Relaxed surfaces of PtFe3 (Pm-3m)

Miller indices refer to the conventional cell with roughly a = 3.7 Å. A slab's termination, or an adsorbate's site, needn't be the most stable one. Unless it was free, the lattice is the bulk crystal's, which may come from another functional.

A (111) slab (15 Fe and 5 Pt atoms, net moment 47.1 μB), relaxed in r2SCAN:
20
Lattice="5.2974 0 0 2.6487 4.5877 0 0 0 22.8707" pbc="T T F"
Fe 2.649 0.012 7.122
Fe 1.334 2.288 7.122
Fe 3.963 2.288 7.122
Pt 0 0 7.161
Fe 1.336 0.771 9.291
Fe 3.962 0.771 9.291
Fe 2.649 3.045 9.291
Pt 5.297 3.058 9.266
Pt 2.649 1.529 11.435
Fe 5.297 1.529 11.435
Fe 3.973 3.823 11.435
Fe 6.622 3.823 11.435
Pt 0 0 13.605
Fe 2.649 0.013 13.58
Fe 1.336 2.287 13.58
Fe 3.962 2.287 13.58
Fe 1.334 0.77 15.748
Fe 3.963 0.77 15.748
Fe 2.649 3.047 15.748
Pt 5.297 3.058 15.709

A (110) slab (12 Fe and 4 Pt atoms, net moment 37.9 μB), relaxed in r2SCAN with the first 8 atoms held:
16
Lattice="3.7458 0 0 0 5.2974 0 0 0 23.4905" pbc="T T F"
Fe 1.873 1.324 9.759
Fe 1.873 3.973 9.759
Pt 0 0 11.083
Fe 0 2.649 11.083
Fe 1.873 1.324 12.407
Fe 1.873 3.973 12.407
Fe 0 0 13.732
Pt 0 2.649 13.732
Fe 1.873 1.258 7.367
Fe 1.873 4.04 7.367
Pt 0 2.649 8.343
Fe 0 0 8.49
Fe 1.873 1.376 15.148
Fe 1.873 3.921 15.148
Pt 0 0 16.28
Fe 0 2.649 16.375

A (221) slab (54 Fe and 18 Pt atoms, net moment 169.9 μB), relaxed in r2SCAN:
72
Lattice="5.2974 0 0 0 15.8923 0 0 0 25.4575" pbc="T T F"
Fe 1.267 1.004 7.453
Fe 4.03 1.004 7.453
Fe 2.649 6.899 7.749
Pt 0 6.838 7.829
Fe 0 14.726 7.833
Pt 2.649 14.763 7.888
Fe 1.331 12.61 8.4
Fe 3.966 12.61 8.4
Fe 1.314 4.717 8.499
Fe 3.983 4.717 8.499
Pt 2.649 2.58 8.931
Pt 0 10.499 8.926
Fe 2.649 10.465 8.863
Fe 0 2.539 9.029
Fe 1.35 8.372 9.432
Fe 3.948 8.372 9.432
Fe 1.342 0.33 9.755
Fe 3.955 0.33 9.755
Pt 2.649 6.214 10.236
Fe 0 6.302 10.328
Pt 0 14.037 10.291
Fe 2.649 13.987 10.303
Fe 1.32 3.993 10.841
Fe 3.977 3.993 10.841
Fe 1.32 11.815 10.839
Fe 3.977 11.815 10.839
Fe 0 9.534 11.364
Pt 2.649 9.635 11.39
Pt 0 1.765 11.518
Fe 2.649 1.804 11.513
Fe 1.332 7.488 12.119
Fe 3.965 7.488 12.119
Fe 1.316 15.467 12.199
Fe 3.982 15.467 12.199
Pt 0 5.297 12.729
Fe 2.649 5.297 12.729
Fe 0 13.244 12.729
Pt 2.649 13.244 12.729
Fe 1.332 3.107 13.339
Fe 3.965 3.107 13.339
Fe 1.316 11.021 13.259
Fe 3.982 11.021 13.259
Pt 0 8.83 13.94
Fe 2.649 8.791 13.945
Pt 2.649 0.959 14.068
Fe 0 1.061 14.094
Fe 1.32 6.601 14.617
Fe 3.977 6.601 14.617
Fe 1.32 14.672 14.619
Fe 3.977 14.672 14.619
Fe 0 4.293 15.13
Pt 2.649 4.381 15.222
Pt 0 12.451 15.166
Fe 2.649 12.5 15.154
Fe 1.342 10.265 15.702
Fe 3.955 10.265 15.702
Fe 1.35 2.223 16.026
Fe 3.948 2.223 16.026
Fe 0 8.056 16.428
Pt 0 0.096 16.532
Pt 2.649 8.014 16.527
Fe 2.649 0.129 16.595
Fe 1.314 5.878 16.958
Fe 3.983 5.878 16.958
Fe 1.331 13.877 17.058
Fe 3.966 13.877 17.058
Pt 0 3.757 17.628
Pt 2.649 11.724 17.569
Fe 0 11.761 17.624
Fe 2.649 3.696 17.708
Fe 1.267 9.591 18.005
Fe 4.03 9.591 18.005

A (100) slab (9 Fe and 3 Pt atoms, net moment 28.4 μB), relaxed in r2SCAN with the first 4 atoms held:
12
Lattice="3.7458 0 0 0 3.7458 0 0 0 23.5846" pbc="T T F"
Fe 1.873 0 10.856
Fe 0 1.873 10.856
Pt 0 0 12.729
Fe 1.873 1.873 12.729
Fe 1.873 0 7.129
Fe 0 1.873 7.129
Pt 0 0 8.988
Fe 1.873 1.873 8.989
Fe 1.873 0 14.614
Fe 0 1.873 14.614
Pt 0 0 16.424
Fe 1.873 1.873 16.48
